Relaxed point defects in AlIn3As2Sb2 (P2221)

Each is one defect in a periodic cell, named by the atoms that it adds and removes. Nearby atoms may have rearranged, and its site needn't be the most stable one. Unless it was free, the lattice is the bulk crystal's, which may come from another functional.

One Al vacancy (Al7As16In24Sb16, charge -2, atomic moments summing to 0.5 μB), loosely relaxed in r2SCAN+rVV10:
63
Lattice="12.4152 0 0 6.2076 0 -12.3649 6.2076 12.3915 0" pbc="T T T"
Al 18.781 6.194 -12.359
In 9.085 3.045 -12.283
In 21.657 9.363 -12.251
Sb 23.577 11.115 -11.168
As 7.531 1.332 -11.044
As 13.945 1.462 -10.878
Sb 10.927 4.674 -10.898
Sb 17.144 4.68 -10.861
As 13.903 7.705 -10.898
As 20.13 7.676 -10.879
Sb 17.102 10.898 -10.894
In 15.626 0.007 -9.375
In 12.29 9.218 -9.387
In 9.226 0.205 -9.349
In 6.301 2.869 -9.318
In 12.425 2.924 -9.28
In 9.314 6.301 -9.267
In 15.501 6.325 -9.298
In 18.612 9.144 -9.282
As 4.72 1.464 -7.687
As 10.894 1.469 -7.687
Sb 7.674 4.687 -7.668
Sb 13.905 4.689 -7.67
As 10.927 7.677 -7.687
As 17.105 7.677 -7.674
Sb 13.885 10.88 -7.724
Sb 20.123 10.905 -7.696
Al 12.252 0.009 -6.182
In 9.462 3.107 -6.178
In 15.67 3.07 -6.188
Al 12.252 6.197 -6.179
Al 18.44 6.197 -6.183
In 9.462 9.293 -6.195
In 15.653 9.323 -6.188
Al 12.271 12.388 -6.187
Sb 7.722 1.501 -4.662
Sb 13.892 1.518 -4.677
As 10.927 4.71 -4.678
As 17.109 4.719 -4.695
Sb 7.677 7.708 -4.712
Sb 13.902 7.707 -4.696
As 10.911 10.925 -4.696
As 17.122 10.924 -4.691
In 6.197 3.253 -3.074
In 9.316 6.099 -3.101
In 15.514 6.082 -3.062
In 12.427 9.479 -3.078
In 18.704 9.511 -3.05
In 12.326 3.177 -2.986
In 9.243 12.196 -3.045
In 15.613 12.342 -2.989
Sb 4.684 1.505 -1.485
As 7.735 4.71 -1.488
As 13.907 4.711 -1.48
Sb 4.727 7.724 -1.488
Sb 10.915 7.732 -1.473
As 13.946 10.918 -1.465
As 7.534 11.092 -1.383
Sb 11.14 1.302 -1.227
In 9.234 3.037 -0.051
In 9.069 9.382 -0.086
Al 6.369 0.009 -0.002
Al 6.379 6.201 -0.006

One In vacancy (Al8As16In23Sb16, charge -3), relaxed in r2SCAN+rVV10:
63
Lattice="12.4152 0 0 6.2076 0 -12.3649 6.2076 12.3915 0" pbc="T T T"
In 15.375 9.309 -12.362
Al 6.441 0.072 -12.298
Al 12.529 6.126 -12.295
Sb 10.711 4.451 -11.243
As 7.908 1.66 -11.106
As 13.908 1.469 -10.874
Sb 17.174 4.678 -10.88
As 20.142 7.635 -10.886
As 13.916 7.657 -10.881
Sb 10.95 10.894 -10.89
Sb 17.155 10.904 -10.877
In 9.227 0.19 -9.371
In 6.303 2.822 -9.373
In 12.306 3.029 -9.408
In 9.422 6.172 -9.413
In 15.523 0.116 -9.276
In 15.526 6.286 -9.286
In 12.414 9.121 -9.264
In 18.634 9.111 -9.299
As 4.723 1.481 -7.68
As 10.9 1.483 -7.71
Sb 7.689 4.685 -7.718
Sb 13.871 4.665 -7.704
As 10.889 7.633 -7.7
As 17.126 7.655 -7.667
Sb 13.912 10.901 -7.684
Sb 20.1 10.884 -7.667
Al 12.25 0.043 -6.192
In 9.45 3.105 -6.191
In 15.658 3.096 -6.176
Al 12.253 6.201 -6.194
Al 18.457 6.155 -6.177
In 9.473 9.294 -6.185
In 15.673 9.297 -6.187
Al 12.251 12.39 -6.177
Sb 7.656 1.538 -4.666
Sb 13.895 1.513 -4.652
As 10.934 4.718 -4.689
As 17.107 4.717 -4.658
Sb 7.686 7.704 -4.703
Sb 13.913 7.691 -4.69
As 17.126 10.936 -4.703
As 10.888 10.957 -4.67
In 9.314 6.08 -3.093
In 12.414 9.469 -3.104
In 18.633 9.479 -3.073
In 15.521 12.306 -3.089
In 3.214 0.025 -2.957
In 6.094 3.171 -2.954
In 12.508 3.374 -2.995
In 15.431 6.01 -3.002
Sb 10.959 1.521 -1.492
As 7.701 4.728 -1.491
Sb 4.737 7.685 -1.497
Sb 10.945 7.698 -1.481
As 13.919 10.931 -1.488
As 7.724 10.955 -1.483
As 14.114 4.539 -1.266
Sb 4.497 1.747 -1.123
Al 6.325 0.075 -0.075
Al 12.651 6.13 -0.075
In 9.167 3.1 0.001
In 15.38 9.282 -0.007

One In vacancy (Al8As16In23Sb16, charge -2, atomic moments summing to 0.5 μB), loosely relaxed in r2SCAN+rVV10:
63
Lattice="12.4152 0 0 6.2076 0 -12.3649 6.2076 12.3915 0" pbc="T T T"
Al 6.445 0.056 -12.324
Al 12.526 0.056 -12.338
Al 12.519 6.134 -12.291
As 7.959 1.626 -11.162
Sb 10.721 4.428 -11.246
Sb 17.175 4.677 -10.906
As 13.916 7.648 -10.878
As 20.148 7.633 -10.902
Sb 10.956 10.903 -10.895
As 13.92 1.479 -10.846
Sb 17.139 10.863 -10.841
In 9.225 0.18 -9.36
In 6.339 2.85 -9.415
In 12.3 3.024 -9.384
In 9.405 6.18 -9.407
In 15.535 0.108 -9.267
In 15.53 6.275 -9.284
In 12.418 9.123 -9.269
In 18.654 9.091 -9.281
As 4.76 1.493 -7.715
As 10.88 1.478 -7.693
Sb 7.695 4.678 -7.717
Sb 13.868 4.668 -7.701
As 10.892 7.637 -7.707
As 17.122 7.652 -7.67
Sb 13.903 10.901 -7.677
Sb 20.101 10.886 -7.664
Al 6.039 0.012 -6.174
Al 12.24 0.037 -6.189
In 9.435 3.103 -6.169
In 15.675 3.094 -6.206
Al 12.249 6.205 -6.191
Al 18.462 6.171 -6.182
In 9.471 9.3 -6.177
In 15.674 9.3 -6.19
Sb 13.896 1.528 -4.678
As 10.929 4.72 -4.69
As 17.091 4.736 -4.68
Sb 7.69 7.703 -4.701
Sb 13.909 7.704 -4.696
As 17.111 10.939 -4.698
As 10.892 10.972 -4.656
Sb 7.632 1.532 -4.632
In 9.314 6.078 -3.091
In 12.409 9.467 -3.095
In 18.621 9.473 -3.085
In 15.512 12.303 -3.07
In 3.156 0.017 -2.966
In 6.095 3.253 -2.97
In 12.51 3.38 -3.009
In 15.422 6.028 -3.003
Sb 10.968 1.522 -1.506
As 7.706 4.738 -1.472
Sb 4.723 7.699 -1.495
Sb 10.954 7.684 -1.48
As 7.719 10.925 -1.486
As 13.88 10.957 -1.472
As 14.136 4.516 -1.282
Sb 4.53 1.741 -1.135
Al 12.67 6.117 -0.086
In 9.168 3.083 -0.006
In 9.17 9.286 -0.001
In 15.369 9.306 -0.005

One interstitial As atom (Al8As17In24Sb16, charge +1), loosely relaxed in r2SCAN+rVV10:
65
Lattice="12.4152 0 0 6.2076 0 -12.3649 6.2076 12.3915 0" pbc="T T T"
In 21.671 9.28 -12.35
Al 6.345 0.037 -12.321
Al 12.535 6.144 -12.338
Al 18.753 6.317 -12.347
Al 13.299 0.102 -12.184
As 11.091 0.767 -11.704
As 7.687 1.497 -10.87
Sb 10.888 4.616 -10.914
As 13.872 7.59 -10.851
As 20.182 7.694 -10.887
Sb 17.21 4.786 -10.826
Sb 16.807 10.716 -10.773
Sb 10.982 10.866 -10.84
As 14.384 1.622 -10.658
In 6.209 2.947 -9.261
In 12.452 2.882 -9.334
In 9.322 6.267 -9.275
In 12.427 9.091 -9.252
In 18.708 9.167 -9.303
In 15.507 6.307 -9.231
In 9.128 0.097 -9.143
In 15.754 0.066 -9.07
As 10.883 1.464 -7.728
Sb 7.675 4.703 -7.655
Sb 13.862 4.689 -7.657
As 10.902 7.644 -7.676
As 17.128 7.719 -7.696
Sb 20.116 10.925 -7.653
As 4.811 1.536 -7.529
Sb 13.778 10.852 -7.544
Al 12.193 0.019 -6.224
In 9.463 3.104 -6.215
In 15.661 3.144 -6.168
Al 12.239 6.215 -6.161
Al 18.434 6.215 -6.186
In 9.444 9.257 -6.205
In 15.659 9.297 -6.186
Al 6.029 0.018 -6.04
Sb 13.827 1.546 -4.781
Sb 7.746 1.505 -4.653
As 10.877 4.738 -4.713
As 17.123 4.734 -4.66
Sb 7.678 7.7 -4.7
Sb 13.878 7.746 -4.678
As 10.841 10.903 -4.67
As 17.121 10.918 -4.724
In 9.068 12.151 -3.218
In 6.255 3.254 -3.072
In 12.403 3.303 -3.133
In 9.28 6.07 -3.095
In 15.498 6.109 -3.098
In 18.575 9.432 -3.12
In 12.368 9.493 -3.06
In 15.603 12.296 -3.088
Sb 4.317 1.628 -1.764
Sb 10.987 1.539 -1.498
As 13.785 4.869 -1.532
Sb 4.738 7.665 -1.488
Sb 10.87 7.736 -1.492
As 7.581 10.91 -1.471
As 14.02 10.894 -1.497
As 7.713 4.711 -1.443
In 2.749 3.236 -0.061
In 8.973 9.192 -0.083
In 9.341 3.226 -0.022

One interstitial As atom (Al8As17In24Sb16, charge -1), loosely relaxed in r2SCAN+rVV10:
65
Lattice="12.4152 0 0 6.2076 0 -12.3649 6.2076 12.3915 0" pbc="T T T"
In 15.08 3.201 -12.357
Al 18.839 6.193 -12.362
Al 12.527 0.029 -12.322
In 9.058 3.078 -12.333
Al 12.47 6.326 -12.307
In 15.401 9.237 -12.323
In 21.519 9.334 -12.301
Al 12.791 12.349 -12.324
Sb 17.188 4.548 -10.986
Sb 10.911 4.676 -10.88
Sb 23.368 10.945 -10.931
As 13.857 1.468 -10.813
As 20.145 7.642 -10.822
As 13.938 7.653 -10.827
Sb 17.158 10.847 -10.836
As 7.89 1.362 -10.688
In 15.527 0.122 -9.285
In 6.278 2.882 -9.266
In 15.63 6.221 -9.343
In 12.432 9.182 -9.307
In 12.398 2.973 -9.214
In 9.34 6.275 -9.227
In 18.651 9.108 -9.235
In 9.481 0.078 -9.096
As 4.673 1.498 -7.688
Sb 13.92 4.745 -7.678
As 17.128 7.646 -7.665
As 10.925 7.732 -7.697
Sb 20.111 10.899 -7.653
Sb 7.719 4.66 -7.622
Sb 13.905 10.886 -7.643
As 10.972 1.527 -7.532
In 15.656 3.128 -6.192
Al 18.486 6.198 -6.187
Al 12.26 6.266 -6.225
In 9.447 9.29 -6.174
In 15.677 9.276 -6.184
Al 12.177 12.384 -6.233
Al 12.285 0.011 -6.124
In 9.469 3.108 -6.033
Sb 7.591 1.449 -4.734
Sb 13.98 1.473 -4.681
As 17.136 4.741 -4.71
As 11.037 4.768 -4.691
Sb 7.728 7.669 -4.677
Sb 13.917 7.72 -4.686
As 10.917 10.899 -4.695
As 17.139 10.899 -4.682
In 6.204 3.281 -3.084
In 12.682 3.322 -3.059
In 9.349 6.013 -3.059
In 15.667 6.222 -3.103
In 12.384 9.42 -3.079
In 18.705 9.481 -3.097
In 15.387 12.099 -3.119
In 9.393 12.282 -3.047
Sb 10.064 2.113 -2.223
As 7.524 4.918 -1.475
As 14.102 4.908 -1.492
As 7.82 10.866 -1.479
Sb 4.715 1.564 -1.435
Sb 10.945 7.656 -1.449
Sb 4.724 7.879 -1.445
As 13.812 10.889 -1.426
As 12.197 2.118 -0.683

One interstitial As atom (Al8As17In24Sb16, charge -3), relaxed in r2SCAN+rVV10:
65
Lattice="12.4152 0 0 6.2076 0 -12.3649 6.2076 12.3915 0" pbc="T T T"
Al 12.651 0.018 -12.36
Al 18.703 6.181 -12.355
In 15.363 3.129 -12.335
In 21.477 9.208 -12.336
In 15.459 9.401 -12.342
In 9.1 3.047 -12.056
Sb 11.182 4.921 -11.16
As 7.411 1.172 -11.098
As 14.022 7.763 -10.895
Sb 23.233 10.819 -10.911
As 13.889 1.518 -10.845
Sb 17.187 4.624 -10.811
As 20.08 7.562 -10.831
Sb 17.193 10.981 -10.826
In 15.514 0.155 -9.274
In 9.328 0.318 -9.269
In 12.132 2.892 -9.31
As 9.336 3.001 -9.254
In 9.313 6.046 -9.28
In 15.509 6.264 -9.284
In 12.411 9.138 -9.301
In 6.482 2.912 -9.22
In 18.63 9.126 -9.248
As 4.721 1.52 -7.701
Sb 13.847 4.616 -7.746
As 10.965 7.556 -7.726
As 16.982 7.777 -7.669
Sb 13.843 10.995 -7.724
Sb 20.236 10.795 -7.641
As 11.243 1.128 -7.433
Sb 7.446 4.926 -7.394
In 9.542 3.012 -6.498
Al 5.961 0.02 -6.19
In 15.656 3.119 -6.211
Al 12.332 6.171 -6.203
In 9.575 9.191 -6.213
In 15.559 9.407 -6.204
Al 18.224 6.401 -6.052
Al 18.72 12.205 -5.946
Sb 7.648 1.592 -4.836
As 10.942 4.652 -4.828
Sb 7.683 7.748 -4.697
Sb 13.919 7.701 -4.669
As 10.901 10.907 -4.674
As 17.11 10.875 -4.651
Sb 14.03 1.506 -4.567
As 17.019 4.77 -4.625
In 9.379 6.051 -3.237
In 15.405 12.314 -3.226
In 6.204 3.293 -3.097
In 12.41 3.277 -3.094
In 12.414 9.455 -3.089
In 18.631 9.455 -3.091
In 15.446 6.052 -2.962
In 9.427 12.313 -2.958
Sb 10.788 1.519 -1.611
As 7.803 4.772 -1.571
Sb 10.895 7.704 -1.52
Sb 4.722 7.755 -1.506
As 7.714 10.894 -1.519
As 13.929 10.912 -1.508
Sb 4.764 1.591 -1.353
As 13.882 4.659 -1.366
Al 6.578 6.399 -0.169
Al 18.538 12.253 -0.226

One interstitial As atom (Al8As17In24Sb16, charge +2, atomic moments summing to 0.5 μB), loosely relaxed in r2SCAN+rVV10:
65
Lattice="12.4152 0 0 6.2076 0 -12.3649 6.2076 12.3915 0" pbc="T T T"
In 15.378 3.098 -12.351
Al 12.544 6.2 -12.351
Al 18.767 6.18 -12.351
In 21.576 9.331 -12.35
Al 6.314 0.017 -12.343
In 15.352 9.127 -12.289
As 7.722 1.477 -10.903
As 13.908 1.495 -10.872
Sb 10.937 4.679 -10.86
Sb 17.137 4.681 -10.863
As 20.168 7.628 -10.912
As 13.862 7.612 -10.802
Sb 10.922 10.886 -10.847
Sb 17.251 10.814 -10.697
In 15.491 0.116 -9.281
In 6.211 2.92 -9.275
In 12.421 2.939 -9.255
In 9.311 6.274 -9.252
In 9.276 0.124 -9.228
In 15.507 6.259 -9.244
In 12.388 9.126 -9.237
In 18.804 8.928 -9.123
As 4.681 1.474 -7.688
As 10.9 1.489 -7.677
Sb 7.663 4.682 -7.661
As 10.892 7.656 -7.66
Sb 13.871 4.689 -7.629
As 17.069 7.66 -7.643
Sb 13.873 10.881 -7.647
Sb 20.098 10.907 -7.637
Al 6.009 0.017 -6.207
Al 12.193 0.004 -6.194
In 9.472 3.126 -6.194
In 15.668 3.094 -6.201
Al 12.227 6.21 -6.158
Al 18.422 6.185 -6.193
In 9.469 9.295 -6.186
In 15.652 9.318 -6.159
Sb 13.82 1.565 -4.752
Sb 7.709 1.49 -4.746
As 10.892 4.742 -4.679
As 17.061 4.757 -4.707
Sb 7.707 7.665 -4.739
Sb 13.879 7.725 -4.69
As 10.934 10.909 -4.712
As 17.089 10.954 -4.676
In 6.393 3.445 -3.282
In 9.259 12.3 -3.266
In 18.574 9.372 -3.204
In 12.4 3.306 -3.078
In 9.303 6.094 -3.071
In 15.501 6.134 -3.076
In 12.414 9.479 -3.073
In 15.499 12.309 -3.059
Sb 4.799 1.667 -1.618
Sb 10.928 1.532 -1.488
As 13.908 4.758 -1.49
Sb 4.719 7.733 -1.465
Sb 10.944 7.709 -1.478
As 7.648 10.878 -1.465
As 13.904 10.935 -1.473
As 7.716 4.746 -1.444
As 9.709 12.046 -0.347
Al 6.399 0.031 -0.004
In 2.95 3.163 -0.011

One interstitial As atom (Al8As17In24Sb16, charge -2, atomic moments summing to 0.5 μB), relaxed in r2SCAN+rVV10:
65
Lattice="12.4152 0 0 6.2076 0 -12.3649 6.2076 12.3915 0" pbc="T T T"
Al 12.645 0.01 -12.363
Al 18.708 6.189 -12.363
In 15.382 3.116 -12.342
In 21.493 9.216 -12.345
In 15.451 9.398 -12.349
In 9.084 3.047 -12.114
As 7.437 1.198 -11.084
Sb 11.113 4.901 -11.132
As 13.901 1.512 -10.857
As 14.019 7.762 -10.887
Sb 23.239 10.819 -10.901
Sb 17.175 4.646 -10.819
As 20.069 7.588 -10.844
Sb 17.178 10.986 -10.831
In 15.515 0.152 -9.275
In 9.327 0.335 -9.274
In 12.214 2.89 -9.284
As 9.336 3.081 -9.26
In 9.302 6.134 -9.272
In 15.51 6.282 -9.281
In 12.42 9.148 -9.293
In 18.619 9.14 -9.255
In 6.403 2.913 -9.248
As 4.713 1.514 -7.694
Sb 13.86 4.639 -7.732
As 10.973 7.58 -7.713
As 16.99 7.775 -7.672
Sb 13.859 11 -7.723
Sb 20.231 10.798 -7.65
As 11.213 1.154 -7.448
Sb 7.495 4.902 -7.41
In 9.555 3.023 -6.453
Al 5.972 0.015 -6.19
In 15.647 3.108 -6.206
Al 12.324 6.18 -6.193
In 9.562 9.2 -6.204
In 15.571 9.406 -6.198
Al 18.196 6.351 -6.081
Al 18.721 12.213 -5.967
Sb 7.654 1.584 -4.827
As 10.949 4.662 -4.81
Sb 7.671 7.705 -4.733
Sb 13.925 7.705 -4.67
As 10.901 10.907 -4.675
Sb 14.021 1.501 -4.573
As 17.012 4.749 -4.624
As 17.123 10.874 -4.65
In 9.371 6.052 -3.229
In 15.415 12.305 -3.219
In 6.205 3.283 -3.098
In 12.41 3.269 -3.096
In 18.629 9.414 -3.087
In 12.414 9.454 -3.09
In 15.448 6.053 -2.968
In 9.418 12.304 -2.969
Sb 10.803 1.509 -1.608
As 7.809 4.747 -1.567
Sb 4.732 7.704 -1.465
Sb 10.89 7.706 -1.523
As 7.707 10.891 -1.523
As 13.931 10.91 -1.51
Sb 4.763 1.581 -1.365
As 13.87 4.669 -1.384
Al 18.542 12.254 -0.206
Al 6.608 6.344 -0.125

One interstitial As atom (Al8As17In24Sb16, charge -4, atomic moments summing to 0.4 μB), relaxed in r2SCAN+rVV10:
65
Lattice="12.4152 0 0 6.2076 0 -12.3649 6.2076 12.3915 0" pbc="T T T"
In 15.372 3.127 -12.351
Al 18.689 6.179 -12.363
In 15.491 9.423 -12.356
In 21.451 9.184 -12.333
In 9.06 3.02 -12.021
Sb 11.253 4.917 -11.222
As 7.33 1.155 -11.042
As 13.912 1.509 -10.858
As 14.059 7.8 -10.892
Sb 23.21 10.78 -10.899
Sb 17.179 4.624 -10.811
As 20.087 7.514 -10.827
Sb 17.208 10.992 -10.822
In 12.151 2.916 -9.355
In 15.517 0.144 -9.271
In 9.307 0.335 -9.287
As 9.329 3.054 -9.274
In 9.321 5.936 -9.295
In 15.512 6.271 -9.283
In 12.401 9.108 -9.286
In 18.64 9.101 -9.259
In 6.463 2.94 -9.178
As 4.703 1.517 -7.683
Sb 13.857 4.615 -7.748
As 10.951 7.512 -7.728
As 16.971 7.793 -7.665
Sb 13.828 11.001 -7.724
Sb 20.244 10.773 -7.644
As 11.283 1.114 -7.502
Sb 7.398 4.933 -7.339
In 9.572 2.999 -6.536
Al 5.957 0.025 -6.179
In 15.652 3.126 -6.192
Al 12.346 6.168 -6.201
In 9.581 9.168 -6.216
In 15.55 9.424 -6.205
Al 18.2 6.424 -6.033
Al 18.719 12.202 -5.979
Sb 7.646 1.625 -4.856
As 10.962 4.634 -4.845
Sb 13.93 7.7 -4.662
Sb 7.675 7.758 -4.681
As 10.887 10.91 -4.671
As 17.107 10.894 -4.659
Sb 14.015 1.499 -4.572
As 17.008 4.785 -4.605
In 9.39 6.034 -3.27
In 15.39 12.339 -3.243
In 6.211 3.309 -3.09
In 12.409 3.279 -3.087
In 12.415 9.462 -3.098
In 18.626 9.482 -3.08
In 15.437 6.046 -2.928
In 9.439 12.346 -2.946
Sb 10.799 1.5 -1.609
As 7.821 4.791 -1.576
Sb 10.894 7.7 -1.542
Sb 4.73 7.762 -1.496
As 7.719 10.916 -1.507
As 13.933 10.912 -1.517
Sb 4.769 1.625 -1.329
As 13.869 4.645 -1.348
Al 6.626 6.435 -0.164
Al 18.518 12.225 -0.191
Al 6.45 0.019 -0.006

One interstitial Sb atom (Al8As16In24Sb17, charge +1), loosely relaxed in r2SCAN+rVV10:
65
Lattice="12.4152 0 0 6.2076 0 -12.3649 6.2076 12.3915 0" pbc="T T T"
Sb 7.439 1.471 -11.041
Sb 16.964 4.856 -11.023
Sb 17.208 10.788 -11.009
As 13.948 1.467 -10.906
Sb 10.942 4.7 -10.882
As 20.144 7.605 -10.927
As 13.856 7.657 -10.93
Sb 23.177 10.863 -10.921
In 18.325 3.15 -9.355
In 12.273 9.085 -9.43
In 12.561 3.036 -9.344
In 9.297 6.284 -9.279
In 15.475 6.416 -9.275
In 18.693 9.085 -9.339
In 15.477 0.139 -9.242
In 10.235 0.037 -8.972
As 7.865 0.837 -8.525
As 17.032 1.536 -7.685
Sb 7.637 4.67 -7.735
Sb 13.924 4.78 -7.665
As 10.889 7.666 -7.7
As 17.16 7.695 -7.723
Sb 13.717 10.738 -7.67
Sb 20.1 10.861 -7.681
As 11.41 1.678 -7.384
In 9.458 3.086 -6.268
Al 5.933 0.004 -6.221
In 15.595 3.111 -6.171
Al 12.228 6.228 -6.207
Al 18.455 6.192 -6.226
In 9.456 9.289 -6.212
In 15.755 9.342 -6.243
Al 18.69 12.381 -5.994
Sb 7.662 1.494 -4.809
As 17.084 4.754 -4.754
Sb 7.698 7.674 -4.762
Sb 13.901 7.767 -4.783
As 10.879 4.754 -4.74
As 10.831 10.953 -4.704
As 17.134 10.962 -4.708
Sb 14.013 1.536 -4.516
In 6.205 3.286 -3.213
In 18.599 9.392 -3.188
In 12.393 9.499 -3.184
In 15.452 12.294 -3.168
In 12.38 3.314 -3.128
In 9.31 6.107 -3.103
In 15.489 6.113 -3.15
In 9.366 12.266 -2.963
Sb 10.849 1.535 -1.6
As 7.677 4.721 -1.565
As 7.653 10.845 -1.563
As 13.906 10.905 -1.556
Sb 4.833 1.529 -1.505
As 13.913 4.731 -1.519
Sb 4.709 7.694 -1.533
Sb 10.943 7.757 -1.538
Al 18.53 12.194 -0.223
In 3.049 3.131 -0.071
In 9.111 3.096 -0.078
Al 6.346 6.171 -0.065
Al 12.57 6.213 -0.063
In 15.308 9.24 -0.081
Al 6.441 0.005 -0.039
In 9.078 9.259 -0.049

One interstitial Sb atom (Al8As16In24Sb17, charge +3), relaxed in r2SCAN+rVV10:
65
Lattice="12.4152 0 0 6.2076 0 -12.3649 6.2076 12.3915 0" pbc="T T T"
Al 18.737 6.249 -12.35
In 21.648 9.268 -12.357
As 7.815 1.481 -10.91
As 13.871 1.471 -10.901
Sb 10.888 1.56 -10.882
Sb 10.947 4.724 -10.873
Sb 17.158 4.652 -10.888
As 13.919 7.664 -10.894
As 20.15 7.668 -10.902
Sb 17.163 10.801 -10.926
Sb 10.952 10.937 -10.901
In 15.501 0.083 -9.265
In 6.259 2.933 -9.279
In 15.58 6.35 -9.33
In 12.363 9.094 -9.331
In 9.24 6.296 -9.235
In 18.714 9.115 -9.242
In 15.341 12.236 -9.102
In 12.642 3.163 -9.02
As 4.717 1.47 -7.719
As 10.899 1.472 -7.733
As 10.892 7.657 -7.704
As 17.143 7.689 -7.697
Sb 7.656 4.682 -7.642
Sb 20.129 10.887 -7.648
Sb 14.084 4.874 -7.485
Sb 13.746 10.718 -7.513
Al 5.972 0.025 -6.154
Al 12.271 0.003 -6.21
In 9.428 3.101 -6.193
Al 12.206 6.248 -6.166
Al 18.451 6.223 -6.186
In 9.474 9.279 -6.182
In 15.721 9.262 -6.158
In 15.772 3.068 -6.141
Sb 7.683 1.486 -4.702
Sb 13.896 1.546 -4.727
As 4.736 4.746 -4.675
As 10.88 4.739 -4.739
Sb 7.693 7.711 -4.717
Sb 13.885 7.729 -4.707
As 10.878 10.928 -4.674
As 17.145 10.932 -4.73
In 12.356 3.27 -3.156
In 6.312 3.349 -3.119
In 9.329 6.125 -3.116
In 15.543 6.143 -3.14
In 12.408 9.476 -3.113
In 18.62 9.453 -3.128
In 9.233 12.252 -3.115
In 15.58 12.299 -3.133
Sb 4.751 1.522 -1.569
As 13.786 4.883 -1.632
As 14.043 10.837 -1.578
Sb 10.941 1.527 -1.489
As 7.77 4.759 -1.49
Sb 4.751 7.692 -1.498
Sb 10.929 7.748 -1.495
As 7.666 10.925 -1.509
In 2.802 3.332 -0.194
In 9.096 9.287 -0.068
Al 12.704 12.247 -0.148
Al 0.192 0.029 -0.03
In 9.163 3.111 -0.026
Al 6.414 6.202 -0.039

One interstitial Sb atom (Al8As16In24Sb17, charge -1), relaxed in r2SCAN+rVV10:
65
Lattice="12.4152 0 0 6.2076 0 -12.3649 6.2076 12.3915 0" pbc="T T T"
In 9.02 2.881 -12.351
Al 18.744 6.156 -12.344
Al 18.822 12.36 -12.343
Sb 10.458 5.531 -11.784
As 7.488 1.265 -10.896
As 14.038 1.394 -10.91
Sb 10.838 10.719 -10.888
Sb 17.123 10.956 -10.855
Sb 17.14 4.641 -10.85
As 14.052 7.7 -10.839
As 19.983 7.667 -10.832
Sb 10.11 3.492 -9.782
In 9.338 0.237 -9.259
In 9.291 6.329 -9.267
In 12.461 9.106 -9.284
In 15.582 0.046 -9.246
In 12.62 2.718 -9.176
In 6.224 2.904 -9.239
In 15.579 6.278 -9.232
In 18.542 9.171 -9.249
Sb 13.933 4.655 -7.664
As 10.978 7.607 -7.683
Sb 13.897 10.921 -7.683
As 4.701 1.454 -7.633
Sb 7.582 4.743 -7.575
As 17.093 7.687 -7.613
Sb 20.125 10.842 -7.646
As 11.066 1.296 -7.493
In 9.478 3.05 -6.297
Al 12.268 6.137 -6.178
In 9.495 9.228 -6.223
In 15.587 9.278 -6.172
Al 12.235 12.366 -6.158
In 15.661 3.06 -6.136
Al 18.339 6.182 -6.089
Al 18.513 12.247 -6.026
As 10.888 4.674 -4.764
Sb 7.672 1.526 -4.721
Sb 13.892 7.636 -4.663
Sb 7.699 7.674 -4.728
As 10.887 10.885 -4.694
As 17.058 10.854 -4.657
Sb 13.914 1.47 -4.627
As 17.046 4.707 -4.603
In 18.721 9.517 -3.166
In 6.227 3.291 -3.07
In 12.365 3.261 -3.119
In 9.359 6.074 -3.145
In 12.41 9.434 -3.114
In 15.46 12.272 -3.109
In 15.516 6.074 -2.955
In 9.378 12.295 -3.032
Sb 4.819 7.827 -1.578
Sb 10.913 1.452 -1.53
As 13.849 4.649 -1.458
As 7.802 4.724 -1.514
Sb 10.941 7.681 -1.5
As 7.744 10.913 -1.475
As 13.898 10.885 -1.493
Sb 4.788 1.529 -1.431
Al 6.594 6.329 -0.076
In 9.215 3.076 -0.023
In 15.283 9.172 -0.032
In 9.234 9.315 -0.001
Al 6.211 12.223 -0.025

One interstitial Sb atom (Al8As16In24Sb17, charge -3), relaxed in r2SCAN+rVV10:
65
Lattice="12.4152 0 0 6.2076 0 -12.3649 6.2076 12.3915 0" pbc="T T T"
In 15.493 3.248 -12.363
Al 12.552 6.174 -12.36
In 21.617 9.355 -12.355
In 9.205 3.075 -12.304
Al 12.643 0.047 -12.169
Sb 17.626 9.951 -11.879
In 14.836 9.899 -11.761
As 7.427 1.644 -11.031
As 14.081 1.644 -10.875
Sb 17.262 4.807 -10.884
As 13.81 7.646 -10.851
As 20.272 7.63 -10.87
Sb 11.001 10.909 -10.876
Sb 11.037 4.575 -10.823
In 14.847 11.986 -9.954
Sb 17.591 12.084 -9.76
In 15.555 0.13 -9.309
In 9.407 6.236 -9.303
In 15.53 6.362 -9.344
In 18.647 9.143 -9.335
In 6.149 2.988 -9.185
In 12.38 9.106 -9.154
In 12.425 2.805 -9.112
Sb 13.953 4.726 -7.689
As 17.117 7.711 -7.696
Sb 20.162 10.895 -7.659
As 4.683 1.47 -7.617
Sb 7.731 4.71 -7.647
As 10.871 7.633 -7.6
Sb 13.821 10.945 -7.574
As 10.797 1.476 -7.499
Al 12.316 0.107 -6.176
In 15.691 3.159 -6.161
Al 18.476 6.237 -6.214
Al 12.339 6.252 -6.188
In 15.701 9.37 -6.221
Al 5.998 0.031 -6.078
In 9.5 3.186 -6.066
In 9.512 9.364 -6.133
As 17.203 10.941 -4.758
Sb 13.999 1.532 -4.65
Sb 7.652 1.577 -4.66
As 4.775 4.746 -4.683
As 11.048 4.795 -4.695
Sb 7.718 7.71 -4.723
Sb 13.94 7.795 -4.691
As 10.98 10.891 -4.572
In 15.516 12.239 -3.217
In 12.501 3.3 -3.088
In 9.351 6.082 -3.129
In 15.551 6.123 -3.141
In 18.615 9.435 -3.129
In 6.171 3.246 -2.976
In 9.35 12.266 -3.04
In 12.408 9.367 -2.897
Sb 10.822 1.602 -1.647
As 7.602 10.986 -1.563
As 14.044 4.717 -1.494
As 7.715 4.766 -1.491
Sb 4.726 7.715 -1.48
As 13.989 11.009 -1.479
Sb 4.744 1.442 -1.374
Sb 10.821 7.602 -1.366
Al 12.428 0.106 -0.166
Al 12.714 6.241 -0.084
